Relaxed point defects in CuCd2InS4 (I-4)

Each is one defect in a periodic cell, named by the atoms that it adds and removes. Nearby atoms may have rearranged, and its site needn't be the most stable one. Unless it was free, the lattice is the bulk crystal's, which may come from another functional.

In in place of one Cu atom (Cd12Cu5In7S24, charge +2), relaxed in r2SCAN+rVV10:
48
Lattice="2.8495 -8.5486 -5.6391 2.8495 8.5486 -5.6391 8.5486 -2.8495 5.6391" pbc="T T T"
Cd 5.762 -2.928 -8.386
In 8.623 -0.063 -8.39
Cd 5.628 2.928 -8.379
S 7.244 -1.494 -6.96
S 4.151 1.494 -6.952
S 4.118 -4.188 -6.947
Cd 5.784 -5.619 -5.706
In 14.242 -2.852 -5.634
Cu 8.532 -2.829 -5.626
Cd 5.709 0.004 -5.611
Cd 11.327 0.075 -5.567
Cu 2.849 2.834 -5.633
Cu 8.529 2.854 -5.643
Cd 5.763 5.628 -5.564
S 7.216 -4.128 -4.293
S 4.21 -1.568 -4.317
S 9.89 -1.556 -4.314
S 7.21 1.559 -4.306
S 4.188 4.122 -4.309
S 4.291 -7.147 -4.211
S 12.792 -4.258 -4.215
Cd 2.943 0.058 -2.899
In 11.316 2.778 -2.885
Cd 8.466 5.624 -2.895
Cd 8.55 -5.691 -2.826
In 5.706 -2.844 -2.822
Cd 8.521 -0.014 -2.822
In 5.705 2.831 -2.831
In 11.321 -2.787 -2.748
S 9.997 -9.958 -1.437
S 1.39 -1.442 -1.437
S 6.985 -7.019 -1.338
S 10.092 -4.355 -1.332
S 4.418 -4.346 -1.341
S 6.993 -1.356 -1.337
S 4.419 1.345 -1.327
S 10.104 1.32 -1.331
S 6.953 4.367 -1.334
Cd 8.459 2.779 -0.104
Cu 11.394 -5.657 0.001
Cd 8.533 -2.853 -0.018
Cu 5.728 -0.002 -0.021
S 10.065 -6.97 1.318
S 7.036 -4.408 1.306
S 4.364 -1.269 1.307
S 10.046 -1.313 1.314
S 7.028 1.287 1.333
In 8.62 0.07 2.743

In in place of one Cu atom (Cd12Cu5In7S24, charge +1, atomic moments summing to 0.6 μB), relaxed in r2SCAN+rVV10:
48
Lattice="2.8495 -8.5486 -5.6391 2.8495 8.5486 -5.6391 8.5486 -2.8495 5.6391" pbc="T T T"
Cd 5.751 -2.923 -8.378
In 8.628 -0.042 -8.39
Cd 5.638 2.914 -8.384
S 7.265 -1.501 -6.959
S 4.121 -4.203 -6.936
S 4.14 1.499 -6.947
Cd 5.781 -5.631 -5.687
Cu 2.853 -2.813 -5.634
Cu 8.557 -2.821 -5.615
Cd 5.715 0.003 -5.638
Cd 11.344 0.055 -5.587
Cu 2.849 2.858 -5.634
Cu 8.535 2.856 -5.627
Cd 5.749 5.636 -5.591
S 7.233 -4.122 -4.292
S 4.23 -1.564 -4.329
S 9.903 -1.547 -4.295
S 7.207 1.554 -4.309
S 4.192 4.135 -4.306
S 4.314 -7.13 -4.186
S 12.769 -4.288 -4.176
Cd 2.93 0.047 -2.908
In 11.345 2.771 -2.899
Cd 8.463 5.642 -2.896
Cd 8.55 -5.698 -2.818
In 5.701 -2.857 -2.824
Cd 8.516 -0.016 -2.819
In 5.702 2.831 -2.831
In 11.32 -2.818 -2.735
S 9.973 -9.934 -1.478
S 1.416 -1.465 -1.474
S 6.994 -7.014 -1.314
S 4.424 -4.353 -1.333
S 10.067 -4.36 -1.297
S 6.982 -1.358 -1.336
S 4.409 1.342 -1.338
S 10.099 1.327 -1.34
S 6.953 4.372 -1.34
Cd 8.468 2.797 -0.097
Cd 8.522 -2.843 0
Cu 5.71 -0.004 -0.022
In 11.384 5.693 0
S 10.08 -7.001 1.299
S 7.036 -4.404 1.322
S 4.341 -1.273 1.295
S 10.047 -1.295 1.309
S 7.01 1.305 1.308
In 8.594 0.084 2.737

In in place of one Cd atom (Cd11Cu6In7S24, charge +1), loosely relaxed in r2SCAN+rVV10:
48
Lattice="2.8495 -8.5486 -5.6391 2.8495 8.5486 -5.6391 8.5486 -2.8495 5.6391" pbc="T T T"
Cd 5.686 -2.864 -8.458
In 5.698 2.84 -8.461
In 8.568 -0.023 -8.433
S 4.129 -4.203 -6.967
S 7.244 -1.509 -6.974
S 4.183 1.532 -7.012
Cd 5.72 -5.671 -5.668
Cd 11.385 -0.026 -5.662
Cu 2.876 2.856 -5.652
Cu 2.849 -8.503 -5.633
Cu 2.837 -2.866 -5.612
Cu 8.553 -2.84 -5.635
Cd 5.718 -0.012 -5.619
Cu 8.519 2.848 -5.642
Cd 5.663 5.71 -5.616
S 4.173 -7.21 -4.272
S 7.214 -4.149 -4.303
S 12.917 -4.137 -4.316
S 4.188 -1.556 -4.312
S 9.896 -1.552 -4.298
S 7.191 1.553 -4.297
S 4.201 4.133 -4.299
In 5.713 -2.838 -2.85
Cd 8.568 -5.708 -2.815
In 11.391 -2.877 -2.845
Cd 2.847 0.006 -2.82
Cd 8.531 -0.01 -2.808
In 5.699 2.845 -2.801
In 11.37 2.868 -2.791
Cd 8.545 5.685 -2.828
S 10.103 -10.043 -1.355
S 4.355 -4.383 -1.375
S 6.99 -7.038 -1.327
S 10.12 -4.354 -1.318
S 6.969 -1.36 -1.324
S 1.285 -1.329 -1.324
S 4.396 1.341 -1.327
S 10.104 1.337 -1.336
S 6.993 4.355 -1.328
Cd 8.55 -2.845 -0.004
Cu 5.702 0.012 0.011
Cd 8.549 2.851 -0.001
S 7.043 -4.422 1.308
S 4.344 -1.293 1.322
S 10.072 -1.296 1.307
S 7.056 1.293 1.331
S 10.076 -7.037 1.381
In 8.565 -0.005 2.796

Cd in place of one Cu atom (Cd33Cu15In16S64, charge +1), relaxed in r2SCAN+rVV10:
128
Lattice="0 -11.3981 -11.2783 -11.3981 0 -11.2783 11.3981 0 -11.2783" pbc="T T T"
S -1.561 -9.898 -29.51
Cu -2.853 -8.545 -28.179
Cu 2.853 -8.548 -28.175
S -4.199 -9.849 -26.858
S 1.498 -9.841 -26.854
S -1.497 -7.253 -26.858
In -0.004 -8.551 -25.37
In 5.689 -8.55 -25.376
Cd 2.844 -5.712 -25.378
S -6.972 -10.053 -23.896
S -1.293 -10.054 -23.888
S 4.402 -10.049 -23.89
S -4.409 -7.044 -23.887
S 1.286 -7.046 -23.889
S -1.293 -4.364 -23.893
Cu -0.001 -11.396 -22.552
Cu 5.682 -11.394 -22.554
Cd -2.85 -8.553 -22.568
Cd 2.842 -8.549 -22.564
Cu -0.007 -5.711 -22.553
Cd 8.482 -8.483 -22.512
Cu 5.696 -5.697 -22.544
Cd 2.909 -2.917 -22.515
S -4.346 -10.104 -21.222
S 1.35 -10.103 -21.223
S 7.036 -10.108 -21.221
S -7.028 -6.977 -21.209
S -1.357 -6.997 -21.223
S 4.344 -6.996 -21.224
S -4.361 -4.413 -21.21
S 1.348 -4.421 -21.22
S -9.925 -9.971 -21.097
S -1.471 -1.422 -21.102
In 8.482 -11.369 -19.674
Cd -5.684 -8.551 -19.739
Cd -0.004 -8.553 -19.746
Cd 5.687 -8.538 -19.732
Cd 11.357 -8.478 -19.666
In -2.849 -5.705 -19.738
In 2.858 -5.713 -19.728
In 8.537 -5.689 -19.728
Cd 0.04 -2.919 -19.671
Cd 5.707 -2.864 -19.735
In 2.917 -0.032 -19.673
S -1.564 -9.896 -18.259
S 4.14 -9.898 -18.255
S -4.142 -7.198 -18.252
S 1.553 -7.206 -18.256
S -7.255 -4.198 -18.25
S 4.135 -4.194 -18.25
S -7.24 -9.88 -18.227
S -9.821 -7.191 -18.23
S 7.259 -7.206 -18.249
S -1.577 -4.205 -18.232
S -4.158 -1.518 -18.226
S 1.559 -1.5 -18.233
Cd 5.694 -11.389 -16.921
Cu -2.849 -8.545 -16.931
Cu 2.853 -8.546 -16.93
Cd -5.698 -5.699 -16.927
Cd 0.009 -5.692 -16.934
Cd 5.697 -5.7 -16.93
Cd 11.388 -5.705 -16.932
Cu 2.852 -2.852 -16.902
Cu -2.851 -2.849 -16.896
Cd 0 0 -16.896
S -4.216 -9.824 -15.605
S 1.495 -9.846 -15.605
S 4.2 -7.258 -15.588
S -7.194 -7.249 -15.582
S -1.509 -7.236 -15.608
S -9.889 -4.163 -15.608
S -4.202 -4.15 -15.581
S 1.497 -4.147 -15.58
S 7.197 -4.143 -15.589
S -7.183 -1.575 -15.604
S -1.497 -1.558 -15.575
S 4.198 -1.549 -15.581
Cd 2.925 -11.357 -14.175
In 0.034 -8.485 -14.163
In 11.363 -2.916 -14.163
Cd 8.472 -0.045 -14.177
In 5.714 -8.537 -14.108
Cd -2.847 -5.693 -14.098
Cd 2.861 -5.693 -14.11
Cd 8.533 -5.712 -14.112
In -5.69 -2.853 -14.097
In 0.004 -2.852 -14.091
In 5.683 -2.863 -14.111
Cd -2.847 -0.004 -14.094
Cd 2.844 -0.002 -14.093
S -1.429 -9.929 -12.741
S -9.976 -1.468 -12.74
S -4.427 -7.028 -12.623
S 1.291 -7.038 -12.612
S -6.978 -4.371 -12.626
S -1.289 -4.356 -12.61
S 4.405 -4.353 -12.612
S -4.406 -1.351 -12.61
S 1.288 -1.345 -12.608
S 6.967 -1.344 -12.619
Cd 0.001 -11.392 -11.281
Cd 2.925 -8.484 -11.335
Cu 0.005 -5.69 -11.274
Cu 5.703 -5.69 -11.285
Cd -2.844 -2.851 -11.286
Cd 8.479 -2.907 -11.344
Cd 2.847 -2.847 -11.289
Cu -5.684 -0.002 -11.277
S -1.352 -6.981 -9.94
S -4.347 -4.404 -9.947
S 1.357 -4.406 -9.944
S -7.04 -1.293 -9.946
S -1.35 -1.297 -9.946
S 4.344 -1.297 -9.944
In 2.852 -5.693 -8.457
Cd 0.001 -2.852 -8.47
Cd 5.687 -2.849 -8.462
In -2.849 -0.006 -8.465
In 2.847 0 -8.464
S -1.556 -4.196 -6.978
S -4.144 -1.504 -6.979
S 1.559 -1.507 -6.981
Cu -2.854 -2.853 -5.654
Cu 2.849 -2.852 -5.652
Cd -0.001 -0.002 -5.68
Cd -5.694 -0.01 -5.644
S -1.498 -1.557 -4.327

Cu in place of one Cd atom (Cd31Cu17In16S64, charge -1), relaxed in r2SCAN+rVV10:
128
Lattice="0 -11.3981 -11.2783 -11.3981 0 -11.2783 11.3981 0 -11.2783" pbc="T T T"
Cu 0.002 -11.391 -33.803
In -2.785 -11.366 -30.945
Cd -0.037 -8.612 -30.939
S -1.436 -10.023 -29.402
Cu -0.006 -11.396 -28.197
Cu -2.79 -8.597 -28.228
Cu 2.792 -8.602 -28.159
S 1.369 -9.959 -26.988
S -4.189 -9.841 -26.868
S -1.499 -7.256 -26.866
Cd 2.782 -11.36 -25.458
In -5.687 -8.557 -25.381
In 0.028 -8.609 -25.443
In 5.688 -8.555 -25.369
Cd -2.841 -5.706 -25.384
Cd 2.844 -5.714 -25.372
In 0.002 -2.847 -25.367
S 4.388 -10.072 -23.91
S -6.988 -10.048 -23.885
S -1.299 -10.05 -23.91
S 1.273 -7.067 -23.911
S -4.411 -7.041 -23.889
S -1.293 -4.349 -23.885
Cu 0 -11.393 -22.581
Cd -2.841 -8.553 -22.581
Cd 2.845 -8.55 -22.585
Cu 0.013 -5.698 -22.555
Cu 5.697 -5.696 -22.551
Cu 5.703 -11.381 -22.549
Cd -8.554 -8.557 -22.546
Cd 8.551 -8.549 -22.545
Cu -5.697 -5.692 -22.546
Cd -2.84 -2.835 -22.544
Cd 2.847 -2.845 -22.544
S -10.044 -10.095 -21.198
S -4.346 -10.1 -21.222
S 1.348 -10.105 -21.228
S 7.076 -10.117 -21.197
S -7.049 -6.992 -21.216
S -1.354 -6.992 -21.224
S 4.341 -6.998 -21.221
S -4.345 -4.4 -21.215
S 1.333 -4.385 -21.199
S -1.349 -1.296 -21.199
In 2.851 -11.394 -19.741
Cd -5.708 -8.559 -19.728
Cd 5.713 -8.551 -19.745
Cd 0 -8.547 -19.745
In -8.557 -5.706 -19.727
In -2.839 -5.689 -19.726
In 2.845 -5.689 -19.74
Cd -5.691 -2.837 -19.728
Cd 0.041 -2.785 -19.662
Cd 5.686 -2.848 -19.744
In 2.787 -0.031 -19.666
S -1.561 -9.893 -18.25
S 4.142 -9.892 -18.253
S 1.557 -7.2 -18.253
S -7.265 -9.893 -18.243
S -9.84 -7.206 -18.24
S -4.144 -7.198 -18.247
S 7.281 -7.22 -18.247
S -7.255 -4.196 -18.246
S -1.558 -4.186 -18.239
S 4.116 -4.174 -18.245
S -4.135 -1.501 -18.244
S 1.433 -1.37 -18.122
Cd 5.699 -5.698 -16.953
Cd -5.709 -11.397 -16.928
Cd 0 -11.396 -16.926
Cd 5.712 -11.394 -16.926
Cu -2.851 -8.546 -16.906
Cu 2.853 -8.544 -16.914
Cd -5.7 -5.698 -16.901
Cd 0.004 -5.686 -16.921
Cd 11.395 -5.705 -16.923
Cu 8.547 -2.851 -16.916
Cu -8.547 -2.849 -16.907
Cu -2.798 -2.793 -16.88
Cu 2.794 -2.791 -16.949
S -1.373 -1.439 -15.707
S -4.203 -9.847 -15.576
S 1.498 -9.842 -15.58
S -7.215 -7.275 -15.586
S -1.495 -7.25 -15.576
S 4.208 -7.248 -15.582
S -9.902 -4.145 -15.575
S -4.184 -4.122 -15.585
S 1.501 -4.137 -15.585
S 7.192 -4.148 -15.584
S 4.193 -1.554 -15.592
S -7.194 -1.549 -15.577
In -0.03 -2.789 -14.162
Cd -2.787 -0.042 -14.175
In -0.001 -8.546 -14.089
Cd -2.848 -5.688 -14.092
Cd 2.841 -5.692 -14.106
In -5.69 -2.843 -14.091
In 5.691 -2.839 -14.104
Cd -8.547 0.001 -14.091
Cd 8.548 -0.001 -14.091
S -1.288 -10.053 -12.604
S -4.408 -7.049 -12.609
S 1.293 -7.045 -12.605
S 4.411 -4.352 -12.614
S -6.996 -4.347 -12.611
S -1.278 -4.33 -12.633
S -10.111 -1.339 -12.601
S -4.393 -1.326 -12.628
S 1.294 -1.344 -12.631
S 6.989 -1.347 -12.606
Cu -0.011 -5.692 -11.276
Cd -2.848 -2.847 -11.304
Cd 2.842 -2.839 -11.306
Cu -5.703 -0.009 -11.267
S -1.348 -1.29 -9.952
S -1.331 -7.011 -9.922
S -4.343 -4.401 -9.943
S 1.357 -4.402 -9.946
S -7.074 -1.279 -9.917
S 4.347 -1.295 -9.946
In -2.844 -5.709 -8.463
Cd 0.001 -2.849 -8.469
In -2.849 -0.003 -8.463
S -1.558 -4.194 -6.978
S -4.143 -1.503 -6.976
S 1.56 -1.502 -6.972
S -1.497 -1.554 -4.303
